Relaxed crystal structures

Pt5In (Cmmm), relaxed in r2SCAN:
{"group": "Cmmm", "cell": {"a": 4.024, "b": 11.963, "c": 3.959}, "sites": [["Pt", "2a", 0, 0, 0], ["Pt", "4i", 0, 0.3299, 0], ["Pt", "4j", 0, 0.1645, 0.5], ["In", "2c", 0.5, 0, 0.5]]}

MoPt5 (Cmmm), relaxed in r2SCAN:
{"group": "Cmmm", "cell": {"a": 3.907, "b": 11.852, "c": 3.958}, "sites": [["Mo", "2a", 0, 0, 0], ["Pt", "2c", 0.5, 0, 0.5], ["Pt", "4i", 0, 0.3409, 0], ["Pt", "4j", 0, 0.164, 0.5]]}

CoPt5 (P4/mmm), relaxed in r2SCAN:
{"group": "P4/mmm", "cell": {"a": 2.737, "c": 11.753}, "sites": [["Co", "1a", 0, 0, 0], ["Pt", "1d", 0.5, 0.5, 0.5], ["Pt", "2g", 0, 0, 0.3277], ["Pt", "2h", 0.5, 0.5, 0.1516]]}

IrPt5 (C2/m), relaxed in r2SCAN:
{"group": "C2/m", "cell": {"a": 9.191, "b": 2.774, "c": 7.856, "beta": 115.17}, "sites": [["Ir", "2a", 0, 0, 0], ["Pt", "2c", 0, 0, 0.5], ["Pt", "4i", 0.3315, 0, 0.6715], ["Pt", "4i", 0.3374, 0, 0.163]]}

IrPt5 (P-3m1), relaxed in r2SCAN:
{"group": "P-3m1", "cell": {"a": 2.781, "c": 13.528}, "sites": [["Ir", "1a", 0, 0, 0], ["Pt", "2d", "1/3", "2/3", 0.1619], ["Pt", "2d", "1/3", "2/3", 0.6694], ["Pt", "1b", 0, 0, 0.5]]}

CoPt5 (Cmmm), relaxed in r2SCAN:
{"group": "Cmmm", "cell": {"a": 3.874, "b": 11.728, "c": 3.902}, "sites": [["Co", "2a", 0, 0, 0], ["Pt", "2c", 0.5, 0, 0.5], ["Pt", "4i", 0, 0.3399, 0], ["Pt", "4j", 0, 0.1651, 0.5]]}

MoPt5 (C2/m), relaxed in r2SCAN:
{"group": "C2/m", "cell": {"a": 4.819, "b": 8.352, "c": 4.821, "beta": 109.88}, "sites": [["Mo", "2a", 0, 0, 0], ["Pt", "4g", 0, 0.3342, 0], ["Pt", "2d", 0, 0.5, 0.5], ["Pt", "4h", 0, 0.1623, 0.5]]}

Pt5Ge (Cmmm), relaxed in r2SCAN:
{"group": "Cmmm", "cell": {"a": 3.963, "b": 11.614, "c": 3.969}, "sites": [["Ge", "2a", 0, 0, 0], ["Pt", "2c", 0.5, 0, 0.5], ["Pt", "4i", 0, 0.3411, 0], ["Pt", "4j", 0, 0.1659, 0.5]]}
